Relaxed structures from a DFT study of the reaction AsH3(g) → AsH2* + H* (dissociative adsorption; AsH2 goes to the Si atom and H to the Ge atom) at the two atoms of one dimer (bare Si and bare Ge) on otherwise H-covered Si(001)-2×1

They can include metastable forms and reference structures, such as a clean host or a free molecule. Learned potentials proposed many of the starting structures, and made any amorphous part.

A slab (AsGeH49Si111), relaxed in r2SCAN+rVV10 with the first 64 atoms held:
162
Lattice="15.3748 0 0 0 15.3748 0 0 0 25" pbc="T T F"
H 1.922 0.789 6
H 5.766 0.789 6
H 9.609 0.789 6
H 13.453 0.789 6
H 1.922 3.055 6
H 5.766 3.055 6
H 9.609 3.055 6
H 13.453 3.055 6
H 1.922 4.633 6
H 5.766 4.633 6
H 9.609 4.633 6
H 13.453 4.633 6
H 1.922 6.899 6
H 5.766 6.899 6
H 9.609 6.899 6
H 13.453 6.899 6
H 1.922 8.476 6
H 5.766 8.476 6
H 9.609 8.476 6
H 13.453 8.476 6
H 1.922 10.742 6
H 5.766 10.742 6
H 9.609 10.742 6
H 13.453 10.742 6
H 1.922 12.32 6
H 5.766 12.32 6
H 9.609 12.32 6
H 13.453 12.32 6
H 1.922 14.586 6
H 5.766 14.586 6
H 9.609 14.586 6
H 13.453 14.586 6
Si 1.922 1.922 6.968
Si 5.766 1.922 6.968
Si 9.609 1.922 6.968
Si 13.453 1.922 6.968
Si 1.922 5.766 6.968
Si 5.766 5.766 6.968
Si 9.609 5.766 6.968
Si 13.453 5.766 6.968
Si 1.922 9.609 6.968
Si 5.766 9.609 6.968
Si 9.609 9.609 6.968
Si 13.453 9.609 6.968
Si 1.922 13.453 6.968
Si 5.766 13.453 6.968
Si 9.609 13.453 6.968
Si 13.453 13.453 6.968
Si 0 1.922 8.327
Si 3.844 1.922 8.327
Si 7.687 1.922 8.327
Si 11.531 1.922 8.327
Si 0 5.766 8.327
Si 3.844 5.766 8.327
Si 7.687 5.766 8.327
Si 11.531 5.766 8.327
Si 0 9.609 8.327
Si 3.844 9.609 8.327
Si 7.687 9.609 8.327
Si 11.531 9.609 8.327
Si 0 13.453 8.327
Si 3.844 13.453 8.327
Si 7.687 13.453 8.327
Si 11.531 13.453 8.327
Si 3.878 0 9.685
Si 7.656 0 9.684
Si 11.565 0 9.684
Si 15.342 0 9.683
Si 3.874 3.843 9.683
Si 7.657 3.843 9.683
Si 11.566 3.843 9.683
Si 15.337 3.845 9.686
Si 3.873 7.687 9.682
Si 7.661 7.687 9.684
Si 11.568 7.687 9.685
Si 15.336 7.687 9.685
Si 3.874 11.531 9.683
Si 7.657 11.531 9.683
Si 11.566 11.532 9.684
Si 15.337 11.53 9.686
Si 1.922 0 10.958
Si 9.61 0 10.959
Si 1.919 3.844 10.957
Si 9.611 3.843 10.956
Si 1.919 7.687 10.957
Si 9.614 7.687 10.96
Si 1.919 11.531 10.957
Si 9.611 11.531 10.957
Si 5.768 0 11.127
Si 13.455 0 11.124
Si 5.765 3.839 11.12
Si 13.45 3.851 11.133
Si 5.767 7.687 11.116
Si 13.453 7.687 11.134
Si 5.765 11.535 11.12
Si 13.45 11.524 11.133
Si 1.921 1.922 12.274
Si 9.614 1.922 12.273
Si 1.915 5.766 12.274
Si 9.651 5.764 12.275
Si 1.915 9.608 12.274
Si 9.65 9.611 12.275
Si 1.921 13.453 12.274
Si 9.614 13.452 12.273
Si 5.768 1.923 12.529
Si 13.452 1.922 12.524
Si 5.759 5.766 12.514
Si 13.426 5.769 12.543
Si 5.759 9.609 12.514
Si 13.426 9.605 12.543
Si 5.768 13.452 12.529
Si 13.452 13.453 12.524
Si 7.802 5.74 13.731
Si 7.801 9.636 13.732
Si 0.108 1.922 13.767
Si 3.735 1.921 13.767
Si 7.801 1.922 13.767
Si 11.425 1.925 13.768
Si 0.098 5.766 13.763
Si 3.733 5.763 13.763
Si 11.413 5.842 13.816
Si 11.413 9.533 13.816
Si 0.098 9.609 13.763
Si 3.733 9.612 13.763
Si 11.425 13.45 13.768
Si 0.107 13.453 13.766
Si 3.735 13.454 13.767
Si 7.801 13.452 13.768
Si 8.621 7.688 14.768
Si 0.717 0 14.985
Si 3.125 0 14.986
Si 8.413 0 14.988
Si 10.822 0 14.983
Si 0.714 3.846 14.984
Si 3.123 3.843 14.984
Si 8.437 3.844 14.978
Si 10.846 3.866 14.969
Si 0.706 7.687 14.984
Si 3.114 7.687 14.973
Si 0.714 11.528 14.984
Si 3.122 11.532 14.984
Si 8.437 11.531 14.98
Si 10.846 11.509 14.97
Ge 11.022 7.687 15.404
H 0.184 -0.001 16.381
H 3.661 0 16.381
H 7.876 0 16.382
H 11.352 0.001 16.38
H 0.186 3.844 16.381
H 11.348 3.837 16.377
H 3.663 3.851 16.378
H 7.884 3.864 16.37
H 0.189 7.687 16.384
H 3.649 7.688 16.374
H 0.185 11.531 16.381
H 3.662 11.526 16.378
H 7.884 11.509 16.371
H 11.349 11.537 16.377
H 5.936 7.677 16.887
As 7.441 7.672 16.887
H 7.707 6.504 17.789
H 7.716 8.805 17.832

A slab (AsGeH49Si111), relaxed in r2SCAN+rVV10 with the first 64 atoms held:
162
Lattice="15.3748 0 0 0 15.3748 0 0 0 25" pbc="T T F"
H 1.922 0.789 6
H 5.766 0.789 6
H 9.609 0.789 6
H 13.453 0.789 6
H 1.922 3.055 6
H 5.766 3.055 6
H 9.609 3.055 6
H 13.453 3.055 6
H 1.922 4.633 6
H 5.766 4.633 6
H 9.609 4.633 6
H 13.453 4.633 6
H 1.922 6.899 6
H 5.766 6.899 6
H 9.609 6.899 6
H 13.453 6.899 6
H 1.922 8.476 6
H 5.766 8.476 6
H 9.609 8.476 6
H 13.453 8.476 6
H 1.922 10.742 6
H 5.766 10.742 6
H 9.609 10.742 6
H 13.453 10.742 6
H 1.922 12.32 6
H 5.766 12.32 6
H 9.609 12.32 6
H 13.453 12.32 6
H 1.922 14.586 6
H 5.766 14.586 6
H 9.609 14.586 6
H 13.453 14.586 6
Si 1.922 1.922 6.968
Si 5.766 1.922 6.968
Si 9.609 1.922 6.968
Si 13.453 1.922 6.968
Si 1.922 5.766 6.968
Si 5.766 5.766 6.968
Si 9.609 5.766 6.968
Si 13.453 5.766 6.968
Si 1.922 9.609 6.968
Si 5.766 9.609 6.968
Si 9.609 9.609 6.968
Si 13.453 9.609 6.968
Si 1.922 13.453 6.968
Si 5.766 13.453 6.968
Si 9.609 13.453 6.968
Si 13.453 13.453 6.968
Si 0 1.922 8.327
Si 3.844 1.922 8.327
Si 7.687 1.922 8.327
Si 11.531 1.922 8.327
Si 0 5.766 8.327
Si 3.844 5.766 8.327
Si 7.687 5.766 8.327
Si 11.531 5.766 8.327
Si 0 9.609 8.327
Si 3.844 9.609 8.327
Si 7.687 9.609 8.327
Si 11.531 9.609 8.327
Si 0 13.453 8.327
Si 3.844 13.453 8.327
Si 7.687 13.453 8.327
Si 11.531 13.453 8.327
Si 3.878 0 9.685
Si 7.656 0 9.684
Si 11.565 0 9.684
Si 15.342 0 9.683
Si 3.874 3.843 9.683
Si 7.657 3.843 9.683
Si 11.566 3.843 9.684
Si 15.337 3.845 9.686
Si 3.874 7.687 9.683
Si 7.661 7.687 9.684
Si 11.568 7.687 9.685
Si 15.337 7.687 9.685
Si 3.874 11.531 9.683
Si 7.657 11.531 9.683
Si 11.566 11.532 9.684
Si 15.337 11.53 9.686
Si 1.922 0 10.958
Si 9.61 0 10.959
Si 1.919 3.844 10.957
Si 9.611 3.844 10.957
Si 1.919 7.688 10.957
Si 9.614 7.687 10.96
Si 1.92 11.531 10.958
Si 9.611 11.531 10.957
Si 5.768 0 11.127
Si 13.454 0 11.124
Si 5.765 3.839 11.12
Si 13.449 3.851 11.133
Si 5.767 7.687 11.116
Si 13.453 7.687 11.134
Si 5.765 11.535 11.12
Si 13.45 11.523 11.133
Si 1.921 1.922 12.274
Si 9.614 1.923 12.273
Si 1.915 5.766 12.273
Si 9.651 5.764 12.275
Si 1.916 9.608 12.274
Si 9.651 9.611 12.275
Si 1.921 13.453 12.274
Si 9.614 13.452 12.273
Si 5.768 1.923 12.529
Si 13.451 1.922 12.524
Si 5.76 5.766 12.514
Si 13.426 5.769 12.543
Si 5.76 9.609 12.515
Si 13.427 9.605 12.543
Si 5.768 13.452 12.529
Si 13.451 13.453 12.524
Si 7.801 5.74 13.732
Si 7.802 9.636 13.731
Si 0.107 1.922 13.766
Si 3.735 1.921 13.766
Si 7.801 1.923 13.768
Si 11.425 1.925 13.768
Si 0.098 5.766 13.763
Si 3.733 5.762 13.763
Si 11.413 5.841 13.817
Si 11.413 9.533 13.817
Si 0.098 9.608 13.764
Si 3.734 9.612 13.765
Si 0.107 13.453 13.766
Si 3.735 13.454 13.766
Si 7.801 13.453 13.768
Si 11.425 13.45 13.768
Si 8.621 7.688 14.769
Si 0.717 0 14.985
Si 3.125 0 14.986
Si 8.413 0.001 14.988
Si 10.821 0 14.984
Si 0.713 3.846 14.984
Si 3.122 3.842 14.984
Si 8.437 3.844 14.979
Si 10.846 3.865 14.969
Si 0.708 7.687 14.984
Si 3.116 7.687 14.973
Si 0.713 11.528 14.984
Si 3.121 11.533 14.984
Si 8.437 11.531 14.979
Si 10.846 11.51 14.97
Ge 11.023 7.686 15.405
H 0.184 0 16.381
H 3.661 0 16.38
H 7.875 0 16.382
H 11.351 0.001 16.38
H 0.184 3.844 16.381
H 3.659 3.847 16.379
H 11.349 3.837 16.376
H 7.885 3.863 16.37
H 0.191 7.687 16.385
H 3.652 7.685 16.374
H 0.184 11.531 16.381
H 3.658 11.531 16.379
H 7.883 11.509 16.37
H 11.349 11.539 16.377
As 7.44 7.691 16.888
H 5.94 7.822 16.89
H 7.605 6.477 17.753
H 7.809 8.764 17.869

A slab (AsGeH49Si111), relaxed in r2SCAN+rVV10 with the first 64 atoms held:
162
Lattice="15.3748 0 0 0 15.3748 0 0 0 25" pbc="T T F"
H 1.922 0.789 6
H 5.766 0.789 6
H 9.609 0.789 6
H 13.453 0.789 6
H 1.922 3.055 6
H 5.766 3.055 6
H 9.609 3.055 6
H 13.453 3.055 6
H 1.922 4.633 6
H 5.766 4.633 6
H 9.609 4.633 6
H 13.453 4.633 6
H 1.922 6.899 6
H 5.766 6.899 6
H 9.609 6.899 6
H 13.453 6.899 6
H 1.922 8.476 6
H 5.766 8.476 6
H 9.609 8.476 6
H 13.453 8.476 6
H 1.922 10.742 6
H 5.766 10.742 6
H 9.609 10.742 6
H 13.453 10.742 6
H 1.922 12.32 6
H 5.766 12.32 6
H 9.609 12.32 6
H 13.453 12.32 6
H 1.922 14.586 6
H 5.766 14.586 6
H 9.609 14.586 6
H 13.453 14.586 6
Si 1.922 1.922 6.968
Si 5.766 1.922 6.968
Si 9.609 1.922 6.968
Si 13.453 1.922 6.968
Si 1.922 5.766 6.968
Si 5.766 5.766 6.968
Si 9.609 5.766 6.968
Si 13.453 5.766 6.968
Si 1.922 9.609 6.968
Si 5.766 9.609 6.968
Si 9.609 9.609 6.968
Si 13.453 9.609 6.968
Si 1.922 13.453 6.968
Si 5.766 13.453 6.968
Si 9.609 13.453 6.968
Si 13.453 13.453 6.968
Si 0 1.922 8.327
Si 3.844 1.922 8.327
Si 7.687 1.922 8.327
Si 11.531 1.922 8.327
Si 0 5.766 8.327
Si 3.844 5.766 8.327
Si 7.687 5.766 8.327
Si 11.531 5.766 8.327
Si 0 9.609 8.327
Si 3.844 9.609 8.327
Si 7.687 9.609 8.327
Si 11.531 9.609 8.327
Si 0 13.453 8.327
Si 3.844 13.453 8.327
Si 7.687 13.453 8.327
Si 11.531 13.453 8.327
Si 3.878 0 9.686
Si 7.656 0 9.684
Si 11.564 0 9.684
Si 15.343 0 9.683
Si 3.874 3.843 9.684
Si 7.653 3.843 9.683
Si 11.565 3.843 9.683
Si 15.337 3.845 9.687
Si 3.874 7.687 9.682
Si 7.661 7.687 9.684
Si 11.572 7.687 9.682
Si 15.339 7.687 9.686
Si 3.874 11.531 9.684
Si 7.653 11.531 9.683
Si 11.566 11.532 9.683
Si 15.338 11.53 9.687
Si 1.922 0 10.959
Si 9.609 0 10.959
Si 1.92 3.844 10.959
Si 9.608 3.839 10.952
Si 1.921 7.687 10.959
Si 9.618 7.687 10.954
Si 1.92 11.53 10.959
Si 9.608 11.537 10.952
Si 5.768 0 11.128
Si 13.455 0 11.124
Si 5.763 3.841 11.124
Si 13.448 3.85 11.133
Si 5.767 7.687 11.117
Si 13.455 7.687 11.133
Si 5.764 11.534 11.124
Si 13.449 11.525 11.133
Si 1.922 1.922 12.275
Si 9.612 1.922 12.274
Si 1.919 5.766 12.277
Si 9.653 5.763 12.267
Si 1.919 9.608 12.277
Si 9.655 9.612 12.265
Si 1.922 13.452 12.275
Si 9.613 13.453 12.274
Si 5.768 1.923 12.532
Si 13.453 1.922 12.525
Si 5.758 5.769 12.518
Si 13.431 5.769 12.542
Si 5.759 9.605 12.518
Si 13.432 9.605 12.541
Si 5.768 13.452 12.532
Si 13.453 13.453 12.524
Si 7.802 5.739 13.734
Si 7.805 9.635 13.731
Si 0.108 1.922 13.767
Si 3.735 1.921 13.768
Si 7.801 1.924 13.771
Si 11.425 1.924 13.767
Si 0.099 5.764 13.763
Si 3.733 5.765 13.774
Si 11.413 5.83 13.811
Si 11.414 9.545 13.811
Si 0.099 9.61 13.763
Si 3.733 9.609 13.774
Si 7.801 13.45 13.771
Si 0.108 13.452 13.767
Si 3.735 13.453 13.769
Si 11.425 13.451 13.767
Si 8.7 7.687 14.666
Si 0.716 0 14.987
Si 3.125 0 14.988
Si 8.413 0 14.99
Si 10.821 0 14.984
Si 0.713 3.846 14.986
Si 3.122 3.842 14.989
Si 8.439 3.846 14.983
Si 10.846 3.861 14.973
Si 0.699 7.687 14.982
Si 3.102 7.687 14.985
Si 0.714 11.528 14.986
Si 3.123 11.533 14.989
Si 8.439 11.527 14.982
Si 10.847 11.514 14.973
Ge 11.043 7.688 15.393
H 6.105 8.756 16.247
H 6.134 6.582 16.338
H 0.183 -0.001 16.381
H 3.661 0 16.382
H 7.877 0 16.384
H 11.354 0 16.379
H 0.182 3.844 16.381
H 3.66 3.846 16.383
H 11.355 3.838 16.378
H 7.88 3.882 16.369
H 0.174 7.687 16.38
H 3.607 7.686 16.393
H 0.182 11.529 16.381
H 3.66 11.529 16.383
H 7.88 11.488 16.368
H 11.355 11.536 16.377
H 8.039 7.703 16.529
As 6.625 7.714 17.219
